Relaxed structures from a DFT study of Ru at the Σ3 (112)[1-10] symmetric tilt grain boundary in fcc Cu

They can include metastable forms and reference structures, such as a clean host or a free molecule. Learned potentials proposed many of the starting structures, and made any amorphous part.

A bicrystal and its third vector (Cu231Ru), relaxed in r2SCAN:
232
Lattice="5.0567 6.1932 0.0011 -5.0567 6.1932 0.0012 -0.0001 0.0079 42.5106" pbc="T T T"
Cu -0.005 0.1 0.921
Cu -1.269 4.189 0.871
Cu 1.258 4.189 0.871
Cu -2.534 6.293 0.921
Cu -0.006 6.293 0.921
Cu 2.523 6.293 0.923
Cu -1.269 10.383 0.871
Cu 1.259 10.382 0.872
Cu -0.005 2.362 2.025
Cu -2.534 8.556 2.025
Cu -0.006 8.555 2.025
Cu 2.523 8.555 2.025
Cu -3.797 6.605 2.956
Cu -1.27 6.605 2.955
Cu 1.258 6.605 2.955
Cu 3.788 6.605 2.955
Cu -2.534 4.518 3.246
Cu -0.005 4.519 3.247
Cu 2.523 4.519 3.246
Cu -0.006 10.712 3.247
Cu -1.269 2.547 4.211
Cu 1.259 2.548 4.212
Cu -1.269 8.741 4.212
Cu 1.259 8.741 4.212
Cu -0.005 0.49 5.028
Cu -2.534 6.683 5.028
Cu -0.006 6.683 5.028
Cu 2.523 6.683 5.027
Cu -1.269 4.618 5.562
Cu 1.259 4.618 5.564
Cu -1.269 10.811 5.564
Cu 1.259 10.811 5.563
Cu -0.005 2.579 6.398
Cu -2.534 8.772 6.398
Cu -0.005 8.772 6.398
Cu 2.523 8.772 6.397
Cu -3.797 6.698 7.157
Cu -1.27 6.698 7.156
Cu 1.259 6.697 7.155
Cu 3.787 6.697 7.155
Cu -2.534 4.635 7.803
Cu -0.006 4.635 7.806
Cu 2.523 4.635 7.804
Cu -0.005 10.828 7.806
Cu -1.27 2.578 8.581
Cu 1.258 2.578 8.582
Cu -1.269 8.772 8.582
Cu 1.259 8.771 8.582
Cu -0.006 0.508 9.318
Cu -2.534 6.702 9.32
Cu -0.005 6.701 9.318
Cu 2.523 6.701 9.318
Cu -1.271 4.638 10.013
Cu 1.259 4.639 10.014
Cu -1.27 10.832 10.014
Cu 1.26 10.832 10.014
Cu -0.006 2.576 10.768
Cu -2.534 8.771 10.768
Cu -0.005 8.77 10.768
Cu 2.523 8.77 10.768
Cu -3.799 6.704 11.497
Cu -1.269 6.704 11.496
Cu 1.258 6.705 11.496
Cu 3.787 6.704 11.496
Cu -2.534 4.639 12.208
Cu -0.006 4.638 12.205
Cu 2.523 4.64 12.206
Cu -0.006 10.832 12.205
Cu -1.271 2.576 12.96
Cu 1.258 2.576 12.959
Cu -1.27 8.769 12.959
Cu 1.259 8.77 12.961
Cu -0.007 0.512 13.677
Cu -2.534 6.705 13.676
Cu -0.005 6.705 13.677
Cu 2.522 6.706 13.677
Cu -1.269 4.639 14.39
Cu 1.257 4.639 14.389
Cu -1.269 10.832 14.389
Cu 1.257 10.832 14.391
Cu -0.006 2.574 15.162
Cu -2.534 8.768 15.162
Cu -0.006 8.768 15.162
Cu 2.522 8.77 15.168
Cu -3.799 6.71 15.854
Cu -1.27 6.71 15.853
Cu 1.259 6.71 15.855
Cu 3.785 6.71 15.855
Cu -2.534 4.64 16.563
Cu -0.007 4.636 16.564
Cu 2.522 4.637 16.56
Cu -0.005 10.829 16.564
Cu -1.269 2.576 17.393
Cu 1.257 2.577 17.386
Cu -1.269 8.77 17.386
Cu 1.256 8.769 17.394
Cu -0.004 0.521 18.014
Cu -2.535 6.722 18.015
Cu -0.009 6.714 18.014
Cu 2.522 6.718 18.019
Cu -1.272 4.638 18.725
Cu 1.259 4.639 18.72
Cu 3.786 4.639 18.719
Cu 1.259 10.831 18.726
Cu -0.003 2.612 19.698
Cu -2.535 8.816 19.687
Cu -0.01 8.805 19.698
Cu 2.522 8.809 19.695
Cu -3.793 6.678 20.137
Cu -1.276 6.678 20.135
Cu 1.254 6.684 20.131
Cu 3.79 6.684 20.131
Cu -1.271 4.325 21.115
Cu 1.252 4.33 21.105
Cu -1.265 10.523 21.105
Cu 1.258 10.518 21.116
Cu -1.269 2.098 22.11
Cu 1.261 2.098 22.104
Cu -1.274 8.291 22.104
Cu 1.256 8.291 22.111
Cu -2.535 6.186 22.19
Cu -0.004 6.186 22.173
Cu 2.522 6.195 22.161
Cu 5.048 6.186 22.172
Cu 2.522 3.946 23.25
Cu -2.535 3.904 23.277
Cu 0.003 3.896 23.277
Cu -0.016 10.09 23.277
Cu -3.825 5.819 24.199
Cu -1.245 5.819 24.199
Cu 1.265 5.865 24.201
Cu 3.779 5.865 24.2
Cu -0.03 1.749 24.516
Ru -2.535 7.937 24.479
Cu 0.018 7.942 24.516
Cu 2.522 7.952 24.508
Cu -1.271 3.726 25.475
Cu 1.25 3.756 25.471
Cu -1.263 9.949 25.471
Cu 1.258 9.919 25.476
Cu -2.535 5.808 26.272
Cu -0.006 5.808 26.284
Cu 2.522 5.81 26.281
Cu -0.007 12.001 26.284
Cu -1.275 1.675 26.839
Cu 1.255 1.685 26.827
Cu -1.268 7.878 26.827
Cu 1.263 7.868 26.84
Cu -2.535 3.723 27.661
Cu -0.009 3.722 27.66
Cu 2.522 3.725 27.656
Cu -0.004 9.916 27.66
Cu -3.797 5.796 28.413
Cu -1.272 5.796 28.413
Cu 1.255 5.794 28.414
Cu 3.789 5.794 28.413
Cu -0.006 1.665 29.069
Cu -2.535 7.857 29.068
Cu -0.006 7.858 29.069
Cu 2.522 7.855 29.078
Cu -1.271 3.723 29.844
Cu 1.259 3.719 29.841
Cu -1.272 9.913 29.841
Cu 1.258 9.916 29.845
Cu -2.535 5.791 30.58
Cu -0.006 5.791 30.581
Cu 2.522 5.789 30.577
Cu -0.007 11.985 30.581
Cu -1.27 1.661 31.279
Cu 1.258 1.66 31.277
Cu -1.271 7.853 31.277
Cu 1.258 7.854 31.28
Cu -2.534 3.723 32.029
Cu -0.004 3.722 32.028
Cu 2.522 3.722 32.032
Cu -0.008 9.916 32.028
Cu -3.798 5.787 32.759
Cu -1.27 5.787 32.759
Cu 1.259 5.788 32.758
Cu 3.786 5.788 32.757
Cu -0.005 1.661 33.469
Cu -2.534 7.852 33.47
Cu -0.007 7.854 33.469
Cu 2.522 7.852 33.471
Cu -1.27 3.722 34.22
Cu 1.258 3.722 34.224
Cu -1.27 9.916 34.224
Cu 1.258 9.915 34.221
Cu -2.534 5.785 34.941
Cu -0.005 5.787 34.938
Cu 2.523 5.787 34.939
Cu -0.006 11.98 34.938
Cu -1.269 1.659 35.652
Cu 1.259 1.66 35.653
Cu -1.27 7.853 35.653
Cu 1.257 7.853 35.653
Cu -2.534 3.722 36.423
Cu -0.007 3.724 36.428
Cu 2.523 3.723 36.425
Cu -0.005 9.917 36.428
Cu -3.799 5.783 37.116
Cu -1.269 5.783 37.116
Cu 1.259 5.782 37.117
Cu 3.787 5.782 37.116
Cu -0.005 1.661 37.826
Cu -2.534 7.854 37.825
Cu -0.006 7.854 37.826
Cu 2.523 7.854 37.826
Cu -1.271 3.722 38.651
Cu 1.259 3.722 38.652
Cu -1.27 9.915 38.652
Cu 1.26 9.915 38.652
Cu -2.534 5.775 39.275
Cu -0.005 5.774 39.279
Cu 2.523 5.774 39.278
Cu -0.006 11.968 39.279
Cu -1.27 1.661 39.985
Cu 1.259 1.66 39.986
Cu -1.27 7.853 39.986
Cu 1.259 7.854 39.986
Cu -2.534 3.685 40.955
Cu -0.006 3.685 40.954
Cu 2.523 3.685 40.954
Cu -0.005 9.878 40.954
Cu -3.797 5.812 41.394
Cu -1.27 5.812 41.394
Cu 1.259 5.813 41.398
Cu 3.787 5.813 41.396
Cu -1.27 1.981 42.372
Cu 1.259 1.98 42.373
Cu -1.27 8.174 42.373
Cu 1.259 8.174 42.374

A bicrystal and its third vector (Cu115Ru), relaxed in r2SCAN:
116
Lattice="5.0567 0 0.0001 2.5284 6.1932 0.0024 0.0012 0.0158 42.5116" pbc="T T T"
Cu 2.529 0.044 0.923
Cu 5.058 0.044 0.925
Cu 3.794 4.134 0.876
Cu 6.322 4.135 0.877
Cu 2.529 2.308 2.027
Cu 5.058 2.308 2.027
Cu 1.265 0.36 2.957
Cu 3.793 0.36 2.957
Cu 2.529 4.467 3.245
Cu 5.058 4.468 3.245
Cu 1.265 2.499 4.211
Cu 3.794 2.499 4.211
Cu 2.529 0.445 5.029
Cu 5.058 0.444 5.028
Cu 3.794 4.573 5.559
Cu 6.322 4.573 5.559
Cu 2.53 2.537 6.394
Cu 5.058 2.535 6.398
Cu 1.265 0.463 7.155
Cu 3.794 0.463 7.155
Cu 2.529 4.595 7.802
Cu 5.058 4.595 7.802
Cu 1.266 2.54 8.58
Cu 3.792 2.54 8.581
Cu 2.529 0.472 9.316
Cu 5.058 0.472 9.318
Cu 3.794 4.603 10.012
Cu 6.321 4.603 10.012
Cu 2.529 2.543 10.77
Cu 5.058 2.543 10.765
Cu 1.265 0.479 11.495
Cu 3.793 0.479 11.495
Cu 2.529 4.609 12.204
Cu 5.057 4.607 12.206
Cu 1.263 2.548 12.96
Cu 3.794 2.548 12.96
Cu 2.529 0.484 13.675
Cu 5.057 0.487 13.673
Cu 3.792 4.614 14.388
Cu 6.322 4.614 14.389
Cu 2.529 2.55 15.159
Cu 5.057 2.555 15.167
Cu 1.263 0.495 15.85
Cu 3.794 0.495 15.85
Cu 2.528 4.614 16.563
Cu 5.057 4.62 16.56
Cu 1.266 2.558 17.39
Cu 3.79 2.558 17.39
Cu 2.528 0.505 18.008
Cu 5.056 0.503 18.013
Cu 3.793 4.622 18.72
Cu 6.32 4.621 18.72
Cu 2.527 2.601 19.705
Cu 5.055 2.603 19.683
Cu 1.262 0.475 20.127
Cu 3.791 0.474 20.127
Cu 3.785 4.321 21.106
Cu 6.321 4.32 21.106
Cu 1.259 2.086 22.09
Cu 3.792 2.086 22.088
Cu 2.525 6.175 22.183
Cu 5.054 6.183 22.164
Cu 5.054 3.906 23.248
Cu 2.525 3.865 23.277
Cu 3.801 5.802 24.192
Cu 6.305 5.801 24.193
Cu 2.522 1.713 24.548
Ru 5.051 1.734 24.476
Cu 3.786 3.733 25.49
Cu 6.321 3.731 25.49
Cu 2.526 5.811 26.278
Cu 5.054 5.8 26.287
Cu 1.262 1.676 26.85
Cu 3.79 1.676 26.849
Cu 2.526 3.726 27.673
Cu 5.055 3.72 27.671
Cu 3.793 5.791 28.419
Cu 6.317 5.791 28.42
Cu 2.527 1.659 29.081
Cu 5.055 1.658 29.082
Cu 3.793 3.713 29.852
Cu 6.319 3.713 29.853
Cu 2.528 5.781 30.585
Cu 5.056 5.779 30.591
Cu 1.264 1.647 31.287
Cu 3.792 1.647 31.287
Cu 2.528 3.708 32.036
Cu 5.057 3.707 32.04
Cu 3.792 5.77 32.767
Cu 6.321 5.77 32.767
Cu 2.529 1.64 33.478
Cu 5.057 1.639 33.476
Cu 3.793 3.699 34.233
Cu 6.322 3.699 34.233
Cu 2.529 5.76 34.948
Cu 5.058 5.762 34.949
Cu 1.264 1.632 35.661
Cu 3.795 1.632 35.661
Cu 2.53 3.694 36.436
Cu 5.058 3.693 36.436
Cu 3.794 5.751 37.124
Cu 6.323 5.751 37.124
Cu 2.53 1.626 37.831
Cu 5.058 1.627 37.836
Cu 3.794 3.686 38.661
Cu 6.323 3.686 38.662
Cu 2.53 5.738 39.285
Cu 5.059 5.738 39.283
Cu 1.267 1.621 39.993
Cu 3.793 1.621 39.993
Cu 2.531 3.645 40.964
Cu 5.059 3.645 40.964
Cu 3.795 5.772 41.401
Cu 6.324 5.772 41.401
Cu 1.267 1.941 42.38
Cu 3.797 1.94 42.38

A bicrystal and its third vector (Cu57Ru), relaxed in r2SCAN:
58
Lattice="2.5284 0 0 0 6.1932 0.0051 0.0001 0.0349 42.5653" pbc="T T T"
Cu 2.527 0.05 0.929
Cu 1.262 4.141 0.875
Cu 2.527 2.317 2.029
Cu 1.262 0.371 2.961
Cu 2.527 4.478 3.244
Cu 1.262 2.511 4.213
Cu 2.527 0.458 5.032
Cu 1.262 4.586 5.56
Cu 2.527 2.55 6.398
Cu 1.262 0.477 7.158
Cu 2.527 4.609 7.804
Cu 1.262 2.553 8.582
Cu 2.527 0.485 9.32
Cu 1.262 4.616 10.013
Cu 2.527 2.557 10.769
Cu 1.262 0.492 11.496
Cu 2.527 4.622 12.207
Cu 1.262 2.561 12.96
Cu 2.527 0.499 13.677
Cu 1.262 4.626 14.39
Cu 2.527 2.566 15.165
Cu 1.262 0.508 15.853
Cu 2.527 4.629 16.562
Cu 1.263 2.57 17.393
Cu 2.527 0.518 18.014
Cu 1.263 4.635 18.717
Cu 2.527 2.616 19.701
Cu 1.263 0.488 20.132
Cu 1.262 4.345 21.102
Cu 1.262 2.106 22.094
Cu 2.527 6.197 22.189
Cu 2.527 3.922 23.25
Cu 1.262 5.783 24.214
Ru 2.527 1.745 24.528
Cu 1.262 3.774 25.546
Cu 2.527 5.835 26.333
Cu 1.262 1.713 26.909
Cu 2.527 3.768 27.731
Cu 1.262 5.833 28.475
Cu 2.527 1.701 29.138
Cu 1.262 3.754 29.91
Cu 2.527 5.823 30.644
Cu 1.262 1.69 31.346
Cu 2.527 3.751 32.094
Cu 1.262 5.813 32.824
Cu 2.527 1.683 33.535
Cu 1.262 3.742 34.287
Cu 2.527 5.804 35.005
Cu 1.262 1.675 35.719
Cu 2.527 3.737 36.491
Cu 1.262 5.794 37.181
Cu 2.527 1.671 37.89
Cu 1.262 3.73 38.717
Cu 2.527 5.783 39.34
Cu 1.262 1.666 40.05
Cu 2.527 3.69 41.02
Cu 1.263 5.817 41.458
Cu 1.263 1.984 42.436
